Relaxed structures from a DFT study of one Re atom on free-standing graphene with a Stone-Wales defect

They can include metastable forms and reference structures, such as a clean host or a free molecule. Learned potentials proposed many of the starting structures, and made any amorphous part.

A slab (C72Re, net moment 1 μB), relaxed in r2SCAN+rVV10:
73
Lattice="14.7285 0 0 -7.3642 12.7552 0 0 0 14" pbc="T T F"
C 1.941 1.948 5.778
C 3.163 2.58 5.826
C 0.714 2.656 5.779
C 0.651 4.03 5.826
C 3.125 3.98 5.877
C 1.883 4.698 5.877
C 1.753 0.578 5.997
C -0.378 1.808 5.998
C 4.329 1.801 6.01
C -0.606 4.65 6.011
C 0.288 0.5 6.115
C 5.568 2.476 6.136
C 4.339 4.63 6.101
C -0.641 6.061 6.137
C 1.838 6.074 6.102
C 4.226 0.387 6.154
C 13.021 2.399 6.201
C -1.78 3.854 6.155
C 5.562 3.89 6.182
C 0.586 6.763 6.182
C -4.435 12.477 6.2
C 6.737 0.344 6.345
C 6.787 1.754 6.284
C 11.705 4.566 6.304
C -3.073 6.008 6.345
C 4.296 6.012 6.327
C 3.057 6.727 6.327
C -1.876 6.755 6.284
C -1.901 12.421 6.303
C 11.796 1.672 6.437
C 8.035 2.435 6.367
C 10.538 2.399 6.426
C 10.498 3.832 6.385
C 8.024 3.852 6.389
C 9.255 4.55 6.437
C 6.788 4.567 6.365
C -1.911 8.177 6.367
C 0.559 8.164 6.365
C -0.678 8.876 6.389
C -3.193 10.327 6.426
C -0.69 10.291 6.436
C -1.932 11.009 6.385
C -4.452 11.053 6.437
C 9.245 0.306 6.534
C 9.275 1.718 6.452
C 6.761 5.969 6.535
C 9.222 5.972 6.516
C 10.42 6.72 6.479
C -4.359 8.161 6.534
C 1.787 8.841 6.535
C -3.152 8.892 6.452
C 0.559 10.973 6.516
C 0.608 12.385 6.479
C 5.51 6.663 6.579
C 7.985 6.667 6.63
C 3.013 8.105 6.579
C 1.779 10.25 6.63
C 11.785 0.24 6.679
C 9.125 8.871 6.69
C -5.686 10.327 6.679
C 3.118 12.339 6.69
C 5.464 8.033 6.836
C 7.949 8.076 6.784
C 4.223 8.749 6.836
C 3.018 10.923 6.784
C 7.063 12.237 6.85
C 7.726 10.904 6.9
C 5.578 12.144 6.9
C 6.692 8.698 6.956
C 4.184 10.146 6.956
C 6.634 10.069 7.072
C 5.401 10.781 7.072
Re 0.565 0.984 8.222

A slab (C72Re, net moment 3 μB), relaxed in r2SCAN+rVV10:
73
Lattice="14.7285 0 0 -7.3642 12.7552 0 0 0 14" pbc="T T F"
C 7.103 12.306 6.083
C 6.645 10.096 6.191
C 5.419 10.804 6.191
C 7.767 10.96 6.198
C 5.606 12.208 6.198
C 6.705 8.716 6.348
C 4.194 10.166 6.348
C 11.758 0.303 6.383
C 7.96 8.095 6.423
C 9.156 8.89 6.431
C -5.619 10.336 6.383
C 3.028 10.943 6.423
C 3.119 12.376 6.43
C 5.482 8.061 6.486
C 4.238 8.779 6.486
C 9.247 0.333 6.586
C 11.787 1.703 6.631
C 9.232 5.991 6.645
C 7.993 6.691 6.575
C -4.337 8.176 6.586
C 1.796 10.269 6.575
C 0.57 10.992 6.645
C -4.421 11.061 6.631
C 9.274 1.744 6.661
C 10.53 2.427 6.68
C 10.498 3.857 6.74
C 9.259 4.572 6.712
C 6.768 5.991 6.692
C 5.521 6.682 6.686
C 10.433 6.733 6.657
C 3.024 8.124 6.686
C -3.129 8.905 6.661
C 1.802 8.857 6.692
C -3.166 10.334 6.68
C -0.673 10.306 6.712
C -1.911 11.022 6.739
C 0.612 12.403 6.657
C 6.741 0.359 6.778
C 6.786 1.773 6.842
C 8.031 2.458 6.761
C 8.024 3.871 6.764
C 6.79 4.583 6.819
C 11.711 4.581 6.813
C -3.062 6.018 6.778
C -1.86 6.765 6.842
C -1.889 8.186 6.761
C 0.572 8.173 6.819
C -0.662 8.886 6.764
C -1.89 12.434 6.812
C 13.037 2.411 6.895
C 4.3 6.022 6.891
C 3.063 6.736 6.891
C -4.432 12.497 6.895
C 4.229 0.398 6.953
C 0.265 0.462 7.029
C 5.568 2.488 6.995
C -1.772 3.863 6.953
C 5.564 3.9 6.978
C -0.631 6.067 6.995
C 0.594 6.77 6.978
C 1.765 0.568 7.125
C -0.393 1.814 7.125
C 4.326 1.807 7.105
C 4.336 4.633 7.063
C -0.6 4.651 7.105
C 1.842 6.073 7.063
C 1.934 1.925 7.345
C 0.698 2.638 7.345
C 3.152 2.569 7.291
C 0.647 4.016 7.291
C 3.119 3.975 7.251
C 1.881 4.689 7.251
Re 6.667 11.55 7.917

A slab (C72Re, net moment 3 μB), relaxed in r2SCAN+rVV10:
73
Lattice="14.7285 0 0 -7.3642 12.7552 0 0 0 14" pbc="T T F"
C 6.622 10.109 5.787
C 5.395 10.818 5.787
C 5.454 8.07 5.924
C 6.685 8.736 5.853
C 4.212 8.787 5.924
C 4.174 10.186 5.853
C 7.943 8.117 6.034
C 3.009 10.966 6.035
C 7.716 10.96 5.995
C 5.584 12.19 5.995
C 7.05 12.269 6.103
C 11.772 0.292 6.202
C 6.752 6.007 6.233
C 5.5 6.696 6.163
C 7.979 6.708 6.17
C 3 8.139 6.163
C 1.777 8.879 6.233
C 9.118 8.914 6.166
C 1.77 10.292 6.17
C -5.683 10.37 6.202
C 3.111 12.382 6.166
C 9.238 0.348 6.318
C 9.215 6.013 6.309
C -4.367 8.203 6.317
C 0.551 11.015 6.31
C 11.79 1.716 6.439
C 9.27 1.76 6.4
C 10.531 2.442 6.436
C 8.016 3.893 6.424
C 6.779 4.606 6.415
C 9.249 4.592 6.393
C 4.282 6.044 6.4
C 3.044 6.759 6.4
C 10.412 6.761 6.363
C 0.55 8.203 6.415
C -3.16 8.936 6.4
C -0.686 8.917 6.424
C -0.697 10.334 6.393
C -3.2 10.37 6.436
C -4.458 11.097 6.438
C 0.6 12.426 6.364
C 6.73 0.384 6.499
C 6.779 1.796 6.545
C 8.028 2.478 6.464
C 10.49 3.876 6.467
C -3.082 6.049 6.499
C -1.884 6.797 6.545
C -1.917 8.22 6.463
C -1.938 11.052 6.467
C 5.552 3.929 6.592
C 11.697 4.608 6.55
C 4.326 4.666 6.647
C 1.828 6.108 6.647
C 0.577 6.801 6.592
C -1.907 12.463 6.55
C 4.22 0.43 6.706
C 13.025 2.442 6.682
C 5.56 2.519 6.672
C -1.787 3.898 6.706
C -0.648 6.103 6.672
C -4.447 12.529 6.682
C 0.275 0.534 6.835
C 4.32 1.845 6.817
C -0.612 4.692 6.817
C 1.759 0.625 6.899
C -0.388 1.864 6.9
C 3.115 4.02 6.897
C 1.874 4.736 6.897
C 3.153 2.621 6.997
C 0.644 4.07 6.997
C 1.935 1.985 7.092
C 0.702 2.697 7.093
Re 6.773 11.791 8.213

A slab (C72Re, net moment 3 μB), relaxed in r2SCAN+rVV10:
73
Lattice="14.7285 0 0 -7.3642 12.7552 0 0 0 14" pbc="T T F"
C 6.648 10.073 5.52
C 5.418 10.787 5.531
C 6.705 8.701 5.588
C 4.201 10.151 5.602
C 5.475 8.032 5.674
C 4.234 8.75 5.68
C 7.961 8.081 5.775
C 3.03 10.927 5.795
C 7.729 10.909 5.76
C 5.612 12.142 5.772
C 5.52 6.66 5.925
C 7.997 6.67 5.915
C 3.022 8.103 5.93
C 9.135 8.877 5.898
C -5.679 10.335 5.945
C 1.791 10.254 5.929
C 7.06 12.206 5.937
C 3.127 12.338 5.925
C 11.8 0.239 5.968
C 6.771 5.97 5.989
C 9.233 5.979 6.047
C -4.349 8.169 6.048
C 1.798 8.842 5.997
C 9.257 0.308 6.069
C 9.267 4.555 6.134
C 10.429 6.729 6.096
C -3.141 8.902 6.135
C -0.679 10.297 6.139
C 0.571 10.978 6.061
C 0.619 12.388 6.112
C 6.748 0.347 6.247
C 9.282 1.722 6.15
C 11.793 1.667 6.192
C 8.043 2.441 6.214
C 10.537 2.406 6.185
C 10.505 3.841 6.206
C 8.034 3.856 6.174
C 6.798 4.571 6.175
C -3.063 6.02 6.234
C 4.305 6.009 6.178
C 3.065 6.723 6.178
C -1.899 8.186 6.207
C 0.571 8.166 6.179
C -0.667 8.882 6.175
C -3.184 10.335 6.169
C -1.92 11.015 6.205
C -4.443 11.063 6.17
C 6.795 1.758 6.297
C 11.717 4.582 6.285
C -1.863 6.763 6.291
C -1.888 12.427 6.293
C 4.241 0.394 6.448
C 0.333 0.513 6.436
C 5.578 2.482 6.433
C 5.572 3.895 6.363
C 4.349 4.633 6.432
C -0.627 6.07 6.437
C 1.85 6.071 6.431
C 0.599 6.767 6.366
C -4.427 12.493 6.402
C 13.025 2.414 6.479
C -1.768 3.891 6.451
C 1.778 0.592 6.606
C 4.34 1.808 6.577
C -0.594 4.661 6.59
C -0.359 1.78 6.738
C 3.139 3.986 6.694
C 1.897 4.699 6.693
C 3.177 2.587 6.781
C 0.667 4.025 6.803
C 1.959 1.951 6.869
C 0.736 2.659 6.916
Re 12.932 1.57 8.48

A slab (C72Re, net moment 3 μB), relaxed in r2SCAN+rVV10:
73
Lattice="14.7285 0 0 -7.3642 12.7552 0 0 0 14" pbc="T T F"
C 0.123 1.644 5.838
C 0.877 0.38 6.011
C 0.871 2.612 6.644
C 7.501 12.085 6.579
C 2.088 0.588 6.752
C 2.078 1.964 7.045
C 0.65 3.944 7.149
C -5.605 10.265 7.244
C 7.804 10.882 7.178
C -4.365 11.009 7.247
C -4.271 12.456 7.199
C -0.625 4.564 7.363
C -1.853 3.802 7.549
C 1.839 4.637 7.546
C -0.646 5.987 7.54
C -3.124 8.858 7.541
C 9.149 8.863 7.528
C -3.139 10.29 7.491
C 4.282 0.378 7.62
Re -0.385 0.942 7.623
C 3.164 2.579 7.609
C -3.1 5.99 7.629
C -1.88 6.707 7.589
C -4.344 8.143 7.567
C -1.893 8.135 7.617
C 12.828 2.378 7.749
C 3.09 3.967 7.729
C 11.646 4.558 7.689
C 0.57 6.721 7.676
C 10.399 6.718 7.676
C -0.673 8.849 7.733
C 6.657 10.246 7.747
C -1.908 10.987 7.692
C 4.318 1.8 7.786
C 1.806 6.034 7.758
C 9.175 6.022 7.829
C 0.554 8.137 7.801
C 7.934 8.155 7.758
C -0.684 10.267 7.816
C -1.887 12.405 7.801
C 10.408 3.886 7.888
C 9.182 4.609 7.943
C 7.949 6.744 7.892
C 6.698 8.857 7.896
C 6.695 0.354 8.007
C 11.586 1.759 7.988
C 5.515 2.497 8.016
C 10.379 2.474 8.022
C 4.288 4.648 7.98
C 6.727 6.041 8.041
C 4.267 6.053 8.032
C 3.025 6.739 7.963
C 3.011 8.149 8.027
C 1.773 8.845 7.968
C 0.538 10.971 7.994
C 5.448 10.994 7.959
C 5.43 12.411 8.002
C 9.131 0.346 8.145
C 11.566 0.326 8.11
C 6.723 1.773 8.075
C 9.153 1.766 8.119
C 7.943 2.484 8.111
C 5.506 3.919 8.065
C 7.956 3.906 8.068
C 6.733 4.624 8.087
C 5.492 6.751 8.074
C 5.475 8.157 8.057
C 4.239 8.857 8.078
C 1.763 10.259 8.055
C 4.228 10.274 8.087
C 2.991 10.967 8.136
C 0.546 12.392 8.07
C 2.985 12.382 8.162

A slab (C72Re, net moment 3 μB), relaxed in r2SCAN+rVV10:
73
Lattice="14.7285 0 0 -7.3642 12.7552 0 0 0 14" pbc="T T F"
C 0.19 1.606 5.895
C 0.936 0.378 6.053
Re 13.149 0.798 6.242
C 7.43 12.09 6.226
C 0.929 2.607 6.582
C 2.163 0.591 6.695
C 2.156 1.968 6.941
C 7.78 10.913 6.949
C 0.684 3.913 7.103
C -5.614 10.317 7.147
C 12.753 2.415 7.243
C -0.606 4.567 7.248
C -4.347 11.026 7.205
C -4.229 12.471 7.173
C -1.845 3.847 7.326
C 9.147 8.893 7.42
C 11.651 4.574 7.525
C -3.095 6.005 7.516
C -0.633 5.988 7.471
C -1.869 6.71 7.508
C -4.345 8.165 7.474
C -3.116 8.867 7.487
C 6.655 10.227 7.503
C -3.132 10.296 7.467
C 4.311 0.382 7.639
C 3.199 2.58 7.572
C 1.855 4.618 7.552
C 10.4 6.735 7.567
C -1.887 8.14 7.575
C 7.94 8.161 7.637
C 5.349 12.327 7.625
C 11.562 1.751 7.68
C 10.404 3.888 7.706
C 9.182 6.032 7.725
C 0.579 6.713 7.664
C -0.668 8.843 7.732
C -1.9 10.984 7.707
C 4.341 1.8 7.806
C 10.354 2.476 7.794
C 3.106 3.961 7.753
C 9.189 4.614 7.83
C 1.815 6.018 7.763
C 7.959 6.751 7.802
C 0.56 8.127 7.81
C 6.7 8.849 7.752
C -0.682 10.261 7.836
C 5.452 10.937 7.779
C -1.873 12.402 7.836
C 11.543 0.321 7.876
C 6.703 0.351 8.043
C 9.154 1.768 8.003
C 7.968 3.911 8.012
C 4.301 4.645 8.021
C 6.739 6.046 7.995
C 3.031 6.726 7.98
C 3.014 8.137 8.039
C 5.488 8.155 7.996
C 1.778 8.834 7.989
C 4.237 10.254 8.043
C 0.542 10.964 8.014
C 2.963 12.371 8.032
C 9.129 0.341 8.068
C 6.733 1.774 8.105
C 5.532 2.499 8.06
C 7.951 2.491 8.078
C 5.523 3.923 8.096
C 6.746 4.631 8.071
C 4.279 6.048 8.057
C 5.506 6.749 8.053
C 4.246 8.844 8.06
C 1.768 10.25 8.063
C 2.994 10.959 8.091
C 0.547 12.383 8.078

A slab (C72Re, net moment 3 μB), relaxed in r2SCAN+rVV10:
73
Lattice="14.7285 0 0 -7.3642 12.7552 0 0 0 14" pbc="T T F"
Re 13.798 0.554 5.829
C 7.705 11.806 5.881
C 0.958 0.173 6.233
C 7.869 10.678 6.726
C 1.98 0.566 7.042
C -0.561 1.973 7.077
C 5.393 12.289 7.071
C 6.676 10.131 7.244
C -5.576 10.218 7.15
C -4.338 11.01 7.249
C 5.462 10.894 7.328
C -4.278 12.452 7.3
C 11.615 0.329 7.38
C 11.663 1.775 7.421
C 12.89 2.544 7.365
C 1.897 1.898 7.495
C 0.647 2.58 7.497
C -3.121 10.305 7.533
C 10.436 2.481 7.635
C -1.855 3.942 7.64
C 9.172 8.849 7.551
C 3.032 12.397 7.632
C 4.285 0.374 7.654
C 9.182 0.36 7.74
C 9.201 1.776 7.741
C 10.426 3.899 7.734
C 11.643 4.629 7.741
C 7.954 8.127 7.72
C -4.324 8.162 7.693
C 6.711 8.803 7.695
C -3.105 8.884 7.664
C 4.263 10.25 7.708
C -1.882 11.002 7.687
C -1.861 12.415 7.739
C 6.731 0.365 7.835
C 4.292 1.793 7.845
C 0.608 3.948 7.837
C -0.63 4.646 7.808
C -3.09 6.045 7.816
C 10.41 6.748 7.806
C -1.878 8.18 7.811
C -0.653 10.293 7.813
C 0.582 10.996 7.846
C 3.041 10.983 7.753
C 0.591 12.411 7.816
C 6.744 1.778 7.903
C 3.081 2.539 7.866
C 7.975 2.483 7.873
C 7.971 3.899 7.93
C 9.198 4.605 7.858
C 9.193 6.022 7.863
C -0.64 6.055 7.925
C 7.964 6.725 7.9
C -1.87 6.762 7.857
C 4.267 8.849 7.928
C -0.647 8.881 7.869
C 1.812 10.286 7.886
C 5.516 2.488 7.974
C 6.744 4.607 8.046
C 6.739 6.022 8.037
C 0.586 6.76 8.03
C 5.494 8.134 7.95
C 0.581 8.174 7.989
C 1.811 8.874 7.993
C 3.062 3.934 8.074
C 5.514 3.904 8.084
C 1.826 4.64 8.052
C 1.815 6.051 8.115
C 5.508 6.731 8.094
C 3.041 8.161 8.055
C 4.289 4.624 8.153
C 4.279 6.037 8.171
C 3.047 6.749 8.15

A slab (C72Re, net moment 1 μB), relaxed in r2SCAN+rVV10:
73
Lattice="14.7285 0 0 -7.3642 12.7552 0 0 0 14" pbc="T T F"
C 0.983 0.238 5.914
C 7.67 11.811 5.89
C 2.022 0.601 6.8
C 7.863 10.71 6.754
C -5.563 10.217 7.119
C -4.265 12.469 7.148
C -4.34 11.011 7.161
C 6.671 10.156 7.336
C 1.904 1.898 7.404
C 4.29 0.385 7.549
C 0.639 2.6 7.542
C 9.176 8.846 7.509
C -3.126 10.308 7.462
C 5.427 10.899 7.471
C 5.423 12.307 7.522
C 11.631 0.334 7.614
C -0.58 1.896 7.574
C 12.892 2.51 7.648
C -4.324 8.158 7.646
C -3.11 8.886 7.606
C -1.887 11.005 7.613
Re 14.671 0.018 7.659
C 4.302 1.799 7.747
C 11.666 1.766 7.678
C -1.853 3.932 7.738
C 7.956 8.128 7.693
C 6.712 8.809 7.713
C 4.229 10.23 7.724
C -0.664 10.294 7.748
C -1.864 12.419 7.667
C 3.028 12.392 7.696
C 6.727 0.366 7.794
C 9.179 0.355 7.769
C 9.2 1.772 7.807
C 3.091 2.535 7.781
C 10.439 2.475 7.771
C 10.429 3.899 7.813
C 0.617 3.973 7.793
C -0.634 4.649 7.82
C 11.646 4.626 7.788
C -3.091 6.045 7.802
C 10.41 6.745 7.779
C -1.874 6.765 7.819
C -1.884 8.182 7.753
C -0.656 8.881 7.802
C 1.793 10.281 7.847
C 0.568 10.994 7.801
C 3.018 10.977 7.765
C 0.583 12.408 7.792
C 6.745 1.78 7.872
C 5.522 2.492 7.913
C 7.977 2.482 7.89
C 7.974 3.899 7.941
C 9.202 4.605 7.884
C 9.194 6.023 7.851
C -0.645 6.06 7.885
C 7.966 6.727 7.874
C 5.49 8.133 7.938
C 0.571 8.172 7.917
C 4.253 8.834 7.902
C 1.8 8.869 7.932
C 3.065 3.933 7.998
C 5.518 3.905 8.037
C 6.747 4.608 8.024
C 1.839 4.652 7.963
C 6.74 6.024 8.01
C 1.818 6.055 8.034
C 0.582 6.76 7.958
C 3.029 8.152 8.002
C 4.291 4.622 8.087
C 4.278 6.034 8.11
C 3.046 6.745 8.082
C 5.507 6.729 8.055

A slab (C72Re, net moment 1 μB), relaxed in r2SCAN+rVV10:
73
Lattice="14.7285 0 0 -7.3642 12.7552 0 0 0 14" pbc="T T F"
C 1.96 1.952 5.793
C 0.732 2.661 5.793
C 3.18 2.584 5.867
C 0.669 4.034 5.867
C 3.141 3.983 5.948
C 1.9 4.7 5.948
C 1.77 0.579 5.993
C -0.362 1.81 5.993
C 4.345 1.804 6.047
C -0.59 4.653 6.048
C 0.303 0.5 6.097
C 4.242 0.387 6.172
C 13.036 2.4 6.204
C 5.583 2.477 6.187
C -1.765 3.856 6.173
C 4.353 4.629 6.192
C -0.625 6.062 6.188
C 1.853 6.073 6.192
C -4.419 12.477 6.203
C 6.803 1.754 6.322
C 5.576 3.89 6.257
C 11.72 4.566 6.326
C -1.861 6.756 6.323
C 0.602 6.762 6.257
C -1.885 12.421 6.325
C 6.753 0.343 6.373
C 11.811 1.672 6.441
C 8.051 2.436 6.405
C 10.553 2.399 6.442
C 10.513 3.833 6.409
C 8.04 3.852 6.44
C 6.803 4.566 6.438
C -3.058 6.008 6.374
C 4.309 6.009 6.433
C 3.071 6.724 6.433
C -1.895 8.178 6.406
C 0.574 8.163 6.438
C -0.663 8.877 6.44
C -3.178 10.327 6.442
C -1.916 11.009 6.408
C -4.437 11.053 6.441
C 9.291 1.718 6.475
C 9.271 4.55 6.477
C 10.435 6.72 6.51
C -3.137 8.893 6.476
C -0.674 10.292 6.476
C 0.624 12.385 6.509
C 9.261 0.306 6.558
C 6.776 5.968 6.617
C 9.237 5.972 6.56
C -4.344 8.161 6.56
C 1.801 8.84 6.617
C 0.574 10.973 6.558
C 11.8 0.24 6.684
C 5.525 6.661 6.678
C 8.002 6.667 6.691
C 3.027 8.103 6.678
C 9.14 8.872 6.715
C -5.671 10.328 6.685
C 1.794 10.251 6.69
C 3.134 12.339 6.713
C 7.966 8.078 6.833
C 3.034 10.925 6.832
C 7.078 12.235 6.83
C 5.48 8.033 6.924
C 4.238 8.75 6.924
C 7.741 10.906 6.902
C 5.595 12.145 6.901
C 6.71 8.7 7.016
C 4.201 10.149 7.016
C 6.652 10.074 7.104
C 5.419 10.786 7.103
Re 0.577 0.98 8.207

A slab (C72Re, net moment 1 μB), relaxed in r2SCAN+rVV10:
73
Lattice="14.7285 0 0 -7.3642 12.7552 0 0 0 14" pbc="T T F"
C -0.195 1.581 6.008
C 0.448 0.34 6.418
C 0.772 2.599 6.365
C 1.9 0.511 6.648
C 2.031 1.912 6.613
C 0.622 3.957 6.872
C 3.195 2.568 6.96
C -4.346 12.456 7.044
C 4.354 1.8 7.15
C 3.119 3.956 7.117
C 1.851 4.639 7.1
C 4.285 0.378 7.16
C -0.616 4.603 7.216
C -0.637 6.026 7.331
C -4.403 11.045 7.303
C -1.862 12.414 7.33
C 6.758 0.349 7.425
C 6.787 1.763 7.446
C 5.57 2.485 7.356
C 4.317 4.618 7.401
C 1.821 6.022 7.368
C -1.872 6.744 7.439
C 0.584 6.733 7.377
C -3.16 10.32 7.381
C -1.899 11.002 7.375
C 7.098 12.323 7.416
C 8.016 2.457 7.539
C -1.827 3.885 7.522
C 5.547 3.893 7.458
C 11.668 4.602 7.545
C -3.091 6.032 7.5
C 0.567 8.148 7.488
C -4.356 8.184 7.549
C -1.896 8.167 7.453
C -3.134 8.889 7.467
C -0.662 8.866 7.46
C -0.666 10.284 7.458
C -5.664 10.358 7.521
C 0.576 10.973 7.526
C 0.621 12.39 7.515
C 9.241 0.327 7.57
C 11.764 0.284 7.606
C 9.246 1.741 7.563
C 10.486 2.441 7.603
C 8.002 3.876 7.605
C 10.46 3.871 7.615
C 6.771 4.585 7.611
C 9.227 4.583 7.638
C 4.281 6.007 7.6
C 3.041 6.703 7.575
C 10.407 6.748 7.575
C 1.794 8.839 7.617
C 9.13 8.906 7.628
C 1.793 10.254 7.628
C 5.592 12.201 7.566
C 3.119 12.362 7.627
C 11.727 1.733 7.664
C 6.751 5.995 7.725
C 9.204 6.004 7.656
C 7.975 6.702 7.738
C 3.015 8.106 7.707
C 3.031 10.945 7.703
C 7.759 10.973 7.673
C 12.923 2.486 7.817
C 5.502 6.686 7.762
C 7.951 8.123 7.773
C 4.21 10.19 7.845
C 5.429 10.848 7.818
C 5.473 8.078 7.877
C 4.234 8.783 7.854
C 6.704 8.763 7.885
C 6.664 10.147 7.861
Re -0.008 1.602 7.992
